Relaxed point defects in ZnMg3Te4 (I-42m)

Each is one defect in a periodic cell, named by the atoms that it adds and removes. Nearby atoms may have rearranged, and its site needn't be the most stable one. Unless it was free, the lattice is the bulk crystal's, which may come from another functional.

Te in place of one Mg atom (Mg17Te25Zn6, charge +2), relaxed in r2SCAN:
48
Lattice="3.1917 -9.5751 -6.3711 3.1917 9.5751 -6.3711 9.5751 -3.1917 6.3711" pbc="T T T"
Mg 6.385 -3.195 -9.559
Te 6.371 3.178 -9.562
Mg 9.641 -0.066 -9.485
Te 4.737 -4.744 -7.935
Te 8.046 -1.682 -7.922
Te 4.619 1.553 -7.791
Zn 3.304 -3.121 -6.465
Mg 6.47 -6.299 -6.427
Zn 9.59 -3.208 -6.375
Mg 12.709 -0.076 -6.428
Mg 6.478 -0.069 -6.313
Zn 9.64 3.085 -6.281
Mg 6.295 6.44 -6.298
Te 4.834 -8.146 -4.94
Te 8.061 -4.723 -4.804
Te 14.424 -4.748 -4.83
Te 4.716 -1.63 -4.818
Te 11.091 -1.648 -4.824
Te 8.028 1.65 -4.79
Te 4.731 4.716 -4.803
Mg 12.712 -3.249 -3.271
Mg 6.432 -3.136 -3.253
Mg 9.607 -6.385 -3.199
Mg 3.195 0.041 -3.184
Mg 9.556 -0.023 -3.167
Mg 9.55 6.371 -3.185
Mg 6.382 3.193 -3.15
Mg 12.695 3.249 -3.123
Te 11.226 -11.224 -1.577
Te 7.938 -7.904 -1.553
Te 1.547 -1.518 -1.562
Te 11.211 1.533 -1.553
Te 11.231 -4.838 -1.537
Te 7.901 -1.548 -1.531
Te 4.847 1.529 -1.533
Te 7.925 4.844 -1.539
Te 4.931 -4.773 -1.434
Zn 12.664 6.318 -0.082
Mg 9.57 -3.182 -0.007
Zn 6.393 0.011 0.001
Mg 9.556 3.183 -0.001
Zn 12.678 0.094 0.082
Te 11.134 -7.786 1.417
Te 7.913 -4.834 1.532
Te 4.851 -1.539 1.531
Te 11.221 -1.545 1.543
Te 7.919 1.533 1.541
Mg 9.57 0.007 3.159
